Relaxed structures from a DFT study of the reaction CH3* → CH2* + H* on Al-terminated θ-CuAl2(001) precovered with 8.2 CH3 per nm²

They can include metastable forms and reference structures, such as a clean host or a free molecule. Learned potentials proposed many of the starting structures, and made any amorphous part.

A slab (Al64C12Cu24H36), relaxed in rev-vdW-DF2 with the first 48 atoms held:
136
Lattice="12.0884 0 0 0 12.0884 0 0 0 25" pbc="T T F"
Al 3.979 0.957 6
Al 10.023 0.957 6
Al 0.957 2.065 6
Al 7.001 2.065 6
Al 5.088 3.979 6
Al 11.132 3.979 6
Al 2.065 5.088 6
Al 8.11 5.088 6
Al 3.979 7.001 6
Al 10.023 7.001 6
Al 0.957 8.11 6
Al 7.001 8.11 6
Al 5.088 10.023 6
Al 11.132 10.023 6
Al 2.065 11.132 6
Al 8.11 11.132 6
Cu 0 0 7.218
Cu 6.044 0 7.218
Cu 3.022 3.022 7.218
Cu 9.066 3.022 7.218
Cu 0 6.044 7.218
Cu 6.044 6.044 7.218
Cu 3.022 9.066 7.218
Cu 9.066 9.066 7.218
Al 2.065 0.957 8.435
Al 8.11 0.957 8.435
Al 5.088 2.065 8.435
Al 11.132 2.065 8.435
Al 0.957 3.979 8.435
Al 7.001 3.979 8.435
Al 3.979 5.088 8.435
Al 10.023 5.088 8.435
Al 2.065 7.001 8.435
Al 8.11 7.001 8.435
Al 5.088 8.11 8.435
Al 11.132 8.11 8.435
Al 0.957 10.023 8.435
Al 7.001 10.023 8.435
Al 3.979 11.132 8.435
Al 10.023 11.132 8.435
Cu 0 0 9.653
Cu 6.044 0 9.653
Cu 3.022 3.022 9.653
Cu 9.066 3.022 9.653
Cu 0 6.044 9.653
Cu 6.044 6.044 9.653
Cu 3.022 9.066 9.653
Cu 9.066 9.066 9.653
Al 6.947 2.088 10.745
Al 0.903 8.112 10.74
Al 9.965 0.905 10.816
Al 0.997 2.043 10.825
Al 11.145 3.972 10.759
Al 3.941 6.937 10.753
Al 11.103 10.052 10.814
Al 2.123 11.17 10.816
Al 5.015 4.002 10.873
Al 2.035 5.007 10.86
Al 8.141 5.152 10.868
Al 7.022 8.112 10.905
Al 5.141 9.981 10.852
Al 8.104 11.122 10.868
Al 4.007 0.986 10.975
Al 10.042 7.025 10.991
Cu 9.053 3.029 12.037
Cu 3.071 8.982 12.049
Cu 12.055 5.977 12.137
Cu 5.975 6.062 12.133
Cu 0.015 12.081 12.123
Cu 6.042 12.082 12.13
Cu 9.133 9.076 12.197
Cu 3.014 2.993 12.262
Al 11.239 2.231 12.863
Al 6.833 3.819 12.915
Al 2.163 6.79 12.912
Al 0.907 9.792 12.882
Al 3.922 11.066 13.09
Al 8.018 7.038 13.227
Al 7.863 1.247 13.295
Al 7.163 10.172 13.267
Al 10.268 4.741 13.428
Al 4.621 7.676 13.538
Al 11.158 7.866 13.543
Al 1.584 1.382 13.588
Al 4.996 1.898 13.57
Al 1.108 4.208 13.589
Al 4.168 4.856 13.592
Al 10.557 10.662 13.554
C 3.442 11.035 15.018
C 8.468 1.183 15.186
C 7.909 6.8 15.195
C 7.022 10.072 15.245
H 2.684 10.256 15.198
H 9.522 1.482 15.253
H 8.82 4.062 15.441
C 9.876 4.355 15.356
C 5.104 1.52 15.534
C 1.248 4.613 15.55
H 7.53 5.802 15.45
C 11.346 7.659 15.524
C 4.415 7.857 15.524
C 10.686 10.946 15.524
H 3.097 11.968 15.46
C 1.251 1.282 15.563
C 4.492 4.658 15.559
H 7.181 7.535 15.56
H 6.302 9.335 15.606
H 4.36 10.755 15.555
H 6.729 11.052 15.645
H 8.343 0.229 15.707
H 5.537 0.529 15.717
H 7.88 1.944 15.721
H 10.477 3.486 15.666
H 1.527 5.659 15.743
H 8.852 6.967 15.726
H 8.006 9.803 15.656
H 0.364 1.888 15.804
H 5.559 4.755 15.811
H 3.411 7.477 15.773
H 0.23 8.111 15.787
H 10.789 12.007 15.777
H 1.044 0.248 15.867
H 4.141 3.692 15.932
H 11.367 6.617 15.86
H 4.457 8.888 15.882
H 11.598 10.43 15.858
H 5.777 2.266 15.98
H 1.986 3.969 16.042
H 0.277 4.434 16.032
H 4.15 1.573 16.074
H 10.063 5.17 16.063
H 3.941 5.436 16.098
H 5.147 7.259 16.08
H 10.573 8.2 16.088
H 9.841 10.537 16.095
H 2.081 1.667 16.172
